Relaxed point defects in Zr15N16 (P-1)

Each is one defect in a periodic cell, named by the atoms that it adds and removes. Nearby atoms may have rearranged, and its site needn't be the most stable one. Unless it was free, the lattice is the bulk crystal's, which may come from another functional.

One interstitial Ni atom (N48NiZr45), relaxed in r2SCAN with the lattice free:
94
Lattice="5.6204 2.4916 -8.1859 3.7111 5.8583 8.1828 7.4916 -8.3628 -0.0054" pbc="T T T"
N 7.474 1.65 -7.171
N 12.192 -5.452 -6.18
Zr 9.344 0.765 -6.189
N 8.376 -1.255 -6.066
Zr 10.279 -2.098 -5.184
N 9.395 -4.201 -5.113
N 5.622 -0.016 -5.125
Zr 6.569 2.067 -5.134
Zr 11.258 -5.028 -4.151
N 6.556 -2.933 -4.098
N 12.162 -2.94 -4.103
Zr 7.459 -0.85 -4.053
Zr 13.075 -0.853 -4.071
N 2.816 1.245 -4.096
N 8.417 1.244 -4.096
N 9.322 -1.674 -3.08
N 14.936 -1.679 -3.092
Zr 4.665 0.415 -3.062
Zr 10.271 0.416 -3.07
N 5.605 2.502 -3.075
N 11.213 2.502 -3.07
Zr 8.435 -3.784 -3.036
Zr 6.549 4.579 -3.016
N 10.349 -4.637 -2.14
N 8.457 3.739 -2.132
Zr 9.369 -6.642 -2.011
Zr 5.53 -2.534 -2.004
Zr 11.132 -2.543 -2.036
N 6.524 -0.415 -2.023
N 12.139 -0.436 -2.039
Zr 7.475 1.736 -2.003
Zr 9.238 5.817 -2.011
N 7.406 -3.334 -1.08
N 13.006 -3.323 -1.074
N 11.12 5.032 -1.066
Zr 6.55 -5.391 -1.001
Zr 2.781 -1.329 -0.997
Zr 8.377 -1.266 -1.014
Zr 13.999 -1.335 -1.004
N 3.747 0.831 -1.026
N 9.355 0.832 -1.027
Zr 4.686 2.976 -1.003
Zr 10.282 2.971 -1.003
N 8.417 -6.328 -0.014
N 10.313 -2.094 -0.01
N 4.691 -2.042 -0.001
Zr 0.005 0 -0.005
Zr 5.599 0.009 -0.004
Zr 11.2 -0.031 -0.006
N 6.516 2.043 -0.003
N 12.114 2.005 -0.012
N 8.424 6.313 -0.008
Ni 8.888 -3.522 0.205
Zr 6.472 -2.969 1.005
Zr 12.174 -3 0.993
N 13.072 -0.851 1.009
N 7.448 -0.802 1.023
Zr 2.828 1.312 0.993
Zr 8.422 1.336 0.989
Zr 14.028 1.309 0.986
Zr 10.263 5.363 0.991
N 5.694 -5.044 1.054
N 3.825 3.301 1.052
N 9.427 3.312 1.057
Zr 7.576 -5.851 2.004
Zr 9.347 -1.693 2.029
N 4.686 0.42 2.016
N 10.291 0.414 2.009
Zr 5.7 2.527 2.007
Zr 11.304 2.516 2
Zr 7.464 6.62 1.992
N 8.388 -3.767 2.114
N 6.489 4.608 2.125
Zr 10.297 -4.601 3.008
Zr 12.166 -0.437 3.047
Zr 8.395 3.769 3.005
N 5.601 -2.508 3.061
N 11.215 -2.516 3.056
Zr 6.546 -0.416 3.053
N 1.89 1.67 3.076
N 7.497 1.67 3.08
Zr 3.752 0.845 4.039
Zr 9.361 0.847 4.041
N 8.403 -1.249 4.09
N 4.661 2.926 4.093
Zr 5.569 5.012 4.145
Zr 10.262 -2.08 5.124
N 11.203 0.003 5.113
N 7.445 4.178 5.108
Zr 6.533 2.086 5.178
N 8.442 1.24 6.056
Zr 7.464 -0.771 6.179
N 4.631 5.431 6.166
N 9.343 -1.667 7.16
